Relaxed surfaces of AlPO4 (P3121)

Miller indices refer to the conventional cell with roughly a = 5.0 Å, c = 11.0 Å. A slab's termination, or an adsorbate's site, needn't be the most stable one. Unless it was free, the lattice is the bulk crystal's, which may come from another functional.

A (01-12) slab (12 Al, 48 O and 12 P atoms), relaxed in r2SCAN with the first 32 atoms held:
72
Lattice="4.9519 0 0 0 13.928 0 0 0 27.9701" pbc="T T F"
Al 1.322 1.41 11.848
P 3.798 8.374 11.847
O 0.721 5.295 12.017
O 3.285 12.466 12.034
O 2.897 7.174 12.143
O 0.255 0.086 12.232
P 4.783 4.082 12.296
Al 2.307 11.046 12.296
O 2.897 0.99 12.449
O 0.255 8.078 12.36
O 0.721 2.869 12.575
O 3.285 9.626 12.557
Al 1.322 6.753 12.744
P 3.798 13.717 12.744
O 3.888 4.332 13.508
O 1.334 11.267 13.718
O 3.81 13.466 14.252
O 1.412 6.472 14.463
Al 3.798 4.051 15.227
P 1.322 11.015 15.226
O 0.81 1.179 15.413
O 3.197 7.936 15.395
O 0.421 9.815 15.522
O 2.731 2.727 15.61
P 2.307 6.723 15.674
O 2.731 10.719 15.739
Al 4.783 13.687 15.674
O 0.421 3.631 15.827
O 0.81 12.267 15.936
O 3.197 5.51 15.954
P 1.322 2.43 16.123
Al 3.798 9.394 16.122
O 0.716 7.092 7.891
O 2.608 0.317 8.07
O 3.318 2.714 8.64
O 0.957 9.825 8.746
O 2.712 5.557 8.766
O 0.401 4.798 8.946
P 1.27 6.052 8.911
O 0.281 12.239 8.928
O 2.673 11.611 9.044
Al 3.683 13.03 8.956
P 2.839 1.37 9.19
Al 0.336 8.283 9.248
Al 3.754 4.25 9.361
P 1.258 11.173 9.414
O 3.932 0.57 9.959
O 1.63 1.616 10.106
O 1.164 6.978 10.155
O 3.896 8.607 10.311
O 1.195 10.968 10.935
O 3.867 3.871 11.078
O 1.391 6.934 16.892
O 3.671 13.765 17.035
O 1.42 2.198 17.66
O 3.64 3.827 17.815
O 4.106 9.188 17.864
O 1.456 10.235 18.011
Al 1.279 6.554 18.61
P 3.734 13.559 18.556
Al 2.812 2.522 18.722
P 0.363 9.435 18.78
O 0.197 13.121 18.926
O 2.877 6.007 19.024
Al 1.207 11.703 19.014
O 2.757 12.494 19.042
P 3.746 4.752 19.059
O 3.432 0.979 19.224
O 0.237 5.248 19.204
O 0.842 8.09 19.33
O 0.132 10.488 19.9
O 3.192 3.713 20.079

A (01-11) slab (18 Al, 72 O and 18 P atoms), relaxed in r2SCAN with the first 38 atoms held:
108
Lattice="9.9038 0 0 -2.4759 11.782 0 0 0 25.9029" pbc="T T F"
Al -0.169 8.375 10.954
Al 4.783 8.375 10.954
O 0.81 9.81 11.111
O 5.761 9.81 11.111
O 3.888 3.372 11.719
O 8.84 3.372 11.719
O -2.221 11.237 11.744
O 2.731 11.237 11.744
Al 1.322 0.834 11.756
Al 6.274 0.834 11.756
P 1.322 10.806 12.15
P 6.274 10.806 12.15
O 2.897 0.258 12.211
O 7.849 0.258 12.211
O -1.142 8.179 12.38
O 3.81 8.179 12.38
O 0.721 2.023 12.871
O 5.673 2.023 12.871
P -0.168 3.264 12.951
P 4.783 3.264 12.951
O 0.721 4.506 13.032
O 5.673 4.506 13.032
O 1.334 10.132 13.523
O 6.286 10.132 13.523
O 2.897 6.271 13.692
O 7.849 6.271 13.692
P -1.154 7.505 13.753
P 3.798 7.505 13.753
Al 1.322 5.695 14.147
Al 6.274 5.695 14.147
O 3.888 3.157 14.184
O 8.84 3.157 14.184
O 0.255 7.074 14.159
O 5.206 7.074 14.159
O -1.666 8.501 14.792
O 3.285 8.501 14.792
Al 2.307 9.936 14.949
Al 7.259 9.936 14.949
O 3.645 8.397 7.075
O -1.678 8.269 7.21
O 2.538 0.752 7.791
O 7.669 0.876 7.817
P 3.862 9.501 8.119
O 0.278 9.67 8.097
O 5.268 10.007 8.129
O 2.821 10.58 8.106
Al 3.696 7.045 8.2
P -1.23 9.218 8.226
O -2.005 10.59 8.23
Al 1.142 11.121 8.326
O 2.089 6.371 8.391
O 5.311 6.366 8.393
Al 6.382 11.336 8.364
O 3.262 2.903 8.94
O 8.194 3.016 9.049
P 2.777 1.458 9.142
P 7.785 1.556 9.201
O 3.775 8.519 9.44
O 0.365 4.895 9.597
O 3.875 0.504 9.679
O 7.554 5.621 9.721
P 6.043 5.86 9.685
O -1.312 8.67 9.692
O 8.916 0.659 9.772
P 1.477 5.925 9.752
O 5.414 4.5 9.942
O 1.607 1.513 10.136
O 6.552 1.472 10.116
Al 8.697 4.275 10.117
Al 3.777 4.007 10.165
O 2.699 5.342 10.472
O 0.962 7.091 10.58
O 5.697 6.905 10.762
O 3.209 11.381 15.045
O -1.588 11.31 15.151
O 7.693 0.869 15.641
Al 8.698 2.248 15.697
O 6.495 4.964 15.74
O 2.737 1.093 15.84
Al 3.924 2.404 15.783
O 1.746 5.182 15.83
O -1.001 5.674 16.026
P 6.294 0.449 16.205
P 1.351 0.578 16.174
O 0.385 1.75 16.229
O 5.456 1.769 16.227
O 4.011 6.248 16.318
O 1.239 9.584 16.345
O 6.216 9.636 16.36
P 7.723 4.857 16.644
O 3.504 3.748 16.846
P 2.964 5.17 16.769
O 8.101 3.412 16.878
Al -1.084 6.875 17.317
O 0.517 7.463 17.506
O 3.876 11.504 17.485
O -1.103 11.64 17.543
O 7.952 8.422 17.609
P 1.225 8.822 17.665
P 6.441 9.042 17.738
Al 3.778 7.253 17.776
O 7.595 5.694 17.957
O 5.372 8.048 18.134
O 2.648 8.551 18.145
O 2.758 5.77 18.198
Al -1.263 10.129 18.328
O 0.363 9.607 18.699
O 6.886 10.061 18.808
